Relaxed structures: F-43m CdSe(100) on P4/nmm BiOI(001)

4 cells of CdSe(100) on 5 of BiOI(001), with [01-1] along [120]; the film is strained by +3.4% and +3.4% in the plane and −5.1% along its normal. The learned potential PET-MAD placed the film on the substrate, for up to three pairs of terminations. DFT then relaxed up to 6 Å on each side of the interface, with the rest of the substrate held and the rest of the film rigid, and the same atoms of each slab alone.

The interface (20 Bi, 32 Cd, 20 I, 20 O and 32 Se atoms), relaxed in r2SCAN+rVV10:
124
Lattice="3.9947 7.9895 0 -7.9895 3.9947 0 0 0 53.76" pbc="T T F"
I -5.993 3.998 7.224
I -1.998 3.998 7.224
I 1.996 3.998 7.224
I -1.998 7.993 7.224
I 1.996 7.993 7.224
Bi -0.003 1.995 9.082
Bi -3.998 5.989 9.082
Bi -0.003 5.989 9.082
Bi -3.998 9.984 9.082
Bi -0.003 9.984 9.082
O 0 0 10.299
O -1.998 1.996 10.299
O -3.995 3.994 10.299
O 0 3.994 10.299
O -5.992 5.99 10.299
O -1.998 5.99 10.299
O 1.997 5.991 10.299
O -3.995 7.989 10.299
O 0 7.989 10.299
O -1.997 9.985 10.299
Bi -5.992 3.995 11.519
Bi -1.997 3.995 11.519
Bi 1.997 3.995 11.519
Bi -1.997 7.99 11.519
Bi 1.997 7.99 11.519
I -3.995 1.997 13.362
I 0 1.997 13.362
I -3.995 5.992 13.362
I 0 5.992 13.362
I -3.995 9.987 13.362
I -5.992 3.995 16.464
I -1.997 3.995 16.464
I 1.997 3.995 16.464
I -1.997 7.99 16.464
I 1.997 7.99 16.464
Bi -3.995 1.997 18.307
Bi 0 1.997 18.307
Bi -3.995 5.992 18.307
Bi 0 5.992 18.307
Bi -3.995 9.987 18.307
O -0.005 0.003 19.527
O -1.997 1.996 19.533
O -3.988 3.991 19.527
O -0.002 3.995 19.525
O -5.995 5.988 19.52
O -1.993 5.988 19.522
O 1.994 5.996 19.522
O -3.994 7.99 19.515
O 0.004 7.99 19.525
O -1.994 9.991 19.52
Bi -5.993 3.996 20.734
Bi -1.991 4.009 20.735
Bi -5.982 7.993 20.741
Bi -2.004 7.987 20.74
Bi 1.993 7.973 20.738
I -3.961 6.01 22.53
I -4.028 9.969 22.537
I 0.033 1.972 22.644
I -0.002 5.991 22.594
I -4.019 2.019 22.65
Cd -0.859 8.976 25.845
Cd 1.02 2.919 25.875
Se -1.161 4.071 26.062
Se 1.324 7.829 26.051
Se -3.075 10.029 26.141
Se -4.758 5.848 26.151
Cd -1.919 1.952 27.545
Cd 0.084 5.953 27.541
Cd -5.915 3.941 27.636
Cd -3.912 7.941 27.607
Se 0.064 0.973 29.047
Se -3.9 2.928 29.048
Se 2.058 4.944 29.038
Se -1.895 6.948 29.04
Cd 1.079 2.95 30.482
Cd -2.916 4.947 30.482
Cd 3.077 6.944 30.482
Cd -0.918 8.942 30.482
Se -0.918 3.948 31.931
Se -4.913 5.946 31.931
Se 1.079 7.943 31.931
Se -2.916 9.94 31.931
Cd -1.917 1.951 33.381
Cd -5.912 3.948 33.381
Cd 0.08 5.946 33.381
Cd -3.914 7.943 33.381
Se 0.08 0.952 34.83
Se -3.914 2.95 34.83
Se 2.078 4.947 34.83
Se -1.917 6.944 34.83
Cd 1.079 2.95 36.279
Cd -2.916 4.947 36.279
Cd 3.077 6.944 36.279
Cd -0.918 8.942 36.279
Se -0.918 3.948 37.729
Se -4.913 5.946 37.729
Se 1.079 7.943 37.729
Se -2.916 9.94 37.729
Cd -1.917 1.951 39.178
Cd -5.912 3.948 39.178
Cd 0.08 5.946 39.178
Cd -3.914 7.943 39.178
Se 0.08 0.952 40.627
Se -3.914 2.95 40.627
Se 2.078 4.947 40.627
Se -1.917 6.944 40.627
Cd 1.079 2.95 42.077
Cd -2.916 4.947 42.077
Cd 3.077 6.944 42.077
Cd -0.918 8.942 42.077
Se -0.929 3.956 43.526
Se -4.901 5.942 43.523
Se 1.091 7.939 43.523
Se -2.927 9.948 43.526
Cd -1.919 1.951 45
Cd -5.908 3.95 45.003
Cd 0.085 5.948 45.003
Cd -3.916 7.943 45
Se 0.181 1.156 46.481
Se -4.009 2.759 46.489
Se 1.983 4.756 46.489
Cd -2.913 4.956 46.541
Cd 3.079 6.953 46.541
Se -1.816 7.149 46.481

The strained slab of F-43m CdSe(100) alone (32 Cd and 32 Se atoms), relaxed in r2SCAN+rVV10:
64
Lattice="3.9947 7.9895 0 -7.9895 3.9947 0 0 0 33.6" pbc="T T F"
Cd 1.079 2.948 6.539
Cd -0.919 8.94 6.535
Se -1.112 4.048 6.6
Se -4.716 5.849 6.599
Se 1.276 7.847 6.598
Se -3.11 10.04 6.6
Cd -1.913 1.95 8.082
Cd -5.908 3.948 8.085
Cd 0.084 5.946 8.084
Cd -3.91 7.941 8.083
Se 0.09 0.965 9.562
Se -3.915 2.94 9.562
Se 2.077 4.938 9.561
Se -1.907 6.957 9.562
Cd 1.088 2.948 11.006
Cd -2.907 4.946 11.006
Cd 3.085 6.943 11.006
Cd -0.91 8.94 11.006
Se -0.91 3.947 12.455
Se -4.904 5.944 12.455
Se 1.088 7.942 12.455
Se -2.907 9.939 12.455
Cd -1.908 1.95 13.905
Cd -5.903 3.947 13.905
Cd 0.089 5.944 13.905
Cd -3.906 7.942 13.905
Se 0.089 0.951 15.354
Se -3.906 2.948 15.354
Se 2.086 4.946 15.354
Se -1.908 6.943 15.354
Cd 1.088 2.948 16.803
Cd -2.907 4.946 16.803
Cd 3.085 6.943 16.803
Cd -0.91 8.94 16.803
Se -0.91 3.947 18.253
Se -4.904 5.944 18.253
Se 1.088 7.942 18.253
Se -2.907 9.939 18.253
Cd -1.908 1.95 19.702
Cd -5.903 3.947 19.702
Cd 0.089 5.944 19.702
Cd -3.906 7.942 19.702
Se 0.089 0.951 21.151
Se -3.906 2.948 21.151
Se 2.086 4.946 21.151
Se -1.908 6.943 21.151
Cd 1.088 2.948 22.601
Cd -2.907 4.946 22.601
Cd 3.085 6.943 22.601
Cd -0.91 8.94 22.601
Se -0.921 3.955 24.05
Se -4.892 5.941 24.047
Se 1.1 7.938 24.047
Se -2.918 9.947 24.05
Cd -1.91 1.95 25.524
Cd -5.899 3.949 25.527
Cd 0.093 5.946 25.527
Cd -3.908 7.942 25.524
Se 0.19 1.155 27.005
Se -4 2.758 27.013
Se 1.992 4.755 27.013
Se -1.808 7.147 27.005
Cd -2.904 4.955 27.065
Cd 3.088 6.952 27.065

The interface (20 Bi, 32 Cd, 20 I, 20 O and 32 Se atoms), relaxed in r2SCAN+rVV10:
124
Lattice="3.9947 7.9895 0 -7.9895 3.9947 0 0 0 56" pbc="T T F"
I -5.993 3.998 7.056
I -1.998 3.998 7.056
I 1.996 3.998 7.056
I -1.998 7.993 7.056
I 1.996 7.993 7.056
Bi -0.003 1.995 8.914
Bi -3.998 5.989 8.914
Bi -0.003 5.989 8.914
Bi -3.998 9.984 8.914
Bi -0.003 9.984 8.914
O 0 0 10.131
O -1.998 1.996 10.131
O -3.995 3.994 10.131
O 0 3.994 10.131
O -5.992 5.99 10.131
O -1.998 5.99 10.131
O 1.997 5.991 10.131
O -3.995 7.989 10.131
O 0 7.989 10.131
O -1.997 9.985 10.131
Bi -5.992 3.995 11.351
Bi -1.997 3.995 11.351
Bi 1.997 3.995 11.351
Bi -1.997 7.99 11.351
Bi 1.997 7.99 11.351
I -3.995 1.997 13.194
I 0 1.997 13.194
I -3.995 5.992 13.194
I 0 5.992 13.194
I -3.995 9.987 13.194
I -5.992 3.995 16.296
I -1.997 3.995 16.296
I 1.997 3.995 16.296
I -1.997 7.99 16.296
I 1.997 7.99 16.296
Bi -3.995 1.997 18.138
Bi 0 1.997 18.138
Bi -3.995 5.992 18.138
Bi 0 5.992 18.138
Bi -3.995 9.987 18.138
O 0.001 0.001 19.343
O -5.983 5.991 19.349
O 1.989 5.993 19.348
O -1.997 2.007 19.353
O -3.981 3.998 19.357
O -0.001 3.998 19.359
O -1.997 5.995 19.37
O -3.994 7.987 19.359
O -0.014 7.988 19.355
O -1.997 9.981 19.353
Bi -5.999 4.005 20.572
Bi -2.004 3.992 20.568
Bi -5.99 7.99 20.567
Bi -1.989 7.994 20.569
Bi 2.004 7.98 20.572
I -3.992 2.002 22.44
I 0.043 1.951 22.363
I -4.044 10.033 22.355
I -3.998 6.006 22.464
I 0.007 5.99 22.461
Se -1.571 3.455 25.267
Se -2.38 8.714 25.308
Cd -1.792 1.643 26.969
Cd -0.288 4.697 27.007
Cd -3.756 7.526 27.014
Cd -2.226 10.561 26.981
Se -0.011 0.108 28.24
Se 1.977 4.11 28.281
Se -3.999 2.107 28.415
Se -2.017 6.103 28.471
Cd 1.005 2.085 29.789
Cd -3.027 4.095 29.832
Cd 2.972 6.121 29.791
Cd -0.984 8.105 29.826
Se -1.007 3.104 31.252
Se -5.002 5.102 31.252
Se 0.99 7.099 31.252
Se -3.005 9.096 31.252
Cd -2.006 1.107 32.701
Cd -6.001 3.104 32.701
Cd -0.009 5.102 32.701
Cd -4.003 7.099 32.701
Se -0.009 0.108 34.151
Se -4.003 2.106 34.151
Se 1.989 4.103 34.151
Se -2.006 6.1 34.151
Cd 0.99 2.106 35.6
Cd -3.005 4.103 35.6
Cd 2.987 6.1 35.6
Cd -1.007 8.098 35.6
Se -1.007 3.104 37.049
Se -5.002 5.102 37.049
Se 0.99 7.099 37.049
Se -3.005 9.096 37.049
Cd -2.006 1.107 38.499
Cd -6.001 3.104 38.499
Cd -0.009 5.102 38.499
Cd -4.003 7.099 38.499
Se -0.009 0.108 39.948
Se -4.003 2.106 39.948
Se 1.989 4.103 39.948
Se -2.006 6.1 39.948
Cd 0.99 2.106 41.397
Cd -3.005 4.103 41.397
Cd 2.987 6.1 41.397
Cd -1.007 8.098 41.397
Se -1.007 3.104 42.847
Se -5.002 5.102 42.847
Se 0.99 7.099 42.847
Se -3.005 9.096 42.847
Cd -1.995 1.129 44.282
Cd -6.01 3.08 44.286
Cd -0.018 5.077 44.286
Cd -3.992 7.121 44.282
Se -0.007 0.115 45.755
Se -3.996 2.114 45.757
Se 1.996 4.112 45.757
Se -2.004 6.107 45.755
Cd -3.494 4.368 47.114
Cd -6.496 5.866 47.109
Cd 2.499 6.365 47.114
Cd -0.504 7.864 47.109
Se -5.031 5.049 48.966
Se 0.961 7.046 48.966

The strained slab of F-43m CdSe(100) alone (32 Cd and 32 Se atoms), relaxed in r2SCAN+rVV10:
64
Lattice="3.9947 7.9895 0 -7.9895 3.9947 0 0 0 38.4" pbc="T T F"
Se -1.015 3.115 7.285
Se -3.012 9.107 7.285
Cd -1.76 1.616 9.134
Cd -0.259 4.608 9.133
Cd -3.757 7.608 9.134
Cd -2.257 10.6 9.133
Se -0.011 0.116 10.495
Se -4.006 2.112 10.498
Se 1.986 4.11 10.498
Se -2.009 6.108 10.495
Cd 1.01 2.1 11.958
Cd -3.023 4.119 11.958
Cd 2.969 6.117 11.958
Cd -0.988 8.092 11.958
Se -1.006 3.11 13.402
Se -5.001 5.107 13.402
Se 0.991 7.105 13.402
Se -3.003 9.102 13.402
Cd -2.005 1.113 14.852
Cd -5.999 3.11 14.852
Cd -0.007 5.108 14.852
Cd -4.002 7.105 14.852
Se -0.007 0.114 16.301
Se -4.002 2.111 16.301
Se 1.99 4.109 16.301
Se -2.005 6.106 16.301
Cd 0.991 2.111 17.75
Cd -3.003 4.109 17.75
Cd 2.989 6.106 17.75
Cd -1.006 8.104 17.75
Se -1.006 3.11 19.2
Se -5.001 5.107 19.2
Se 0.991 7.105 19.2
Se -3.003 9.102 19.2
Cd -2.005 1.113 20.649
Cd -5.999 3.11 20.649
Cd -0.007 5.108 20.649
Cd -4.002 7.105 20.649
Se -0.007 0.114 22.099
Se -4.002 2.111 22.099
Se 1.99 4.109 22.099
Se -2.005 6.106 22.099
Cd 0.991 2.111 23.548
Cd -3.003 4.109 23.548
Cd 2.989 6.106 23.548
Cd -1.006 8.104 23.548
Se -1.006 3.11 24.997
Se -5.001 5.107 24.997
Se 0.991 7.105 24.997
Se -3.003 9.102 24.997
Cd -1.994 1.135 26.433
Cd -6.009 3.086 26.437
Cd -0.017 5.083 26.437
Cd -3.991 7.127 26.433
Se -0.006 0.121 27.905
Se -3.995 2.12 27.908
Se 1.997 4.117 27.908
Se -2.003 6.113 27.905
Cd -3.492 4.374 29.264
Cd -6.495 5.872 29.259
Cd 2.5 6.371 29.264
Cd -0.503 7.869 29.259
Se -5.03 5.055 31.116
Se 0.962 7.052 31.116
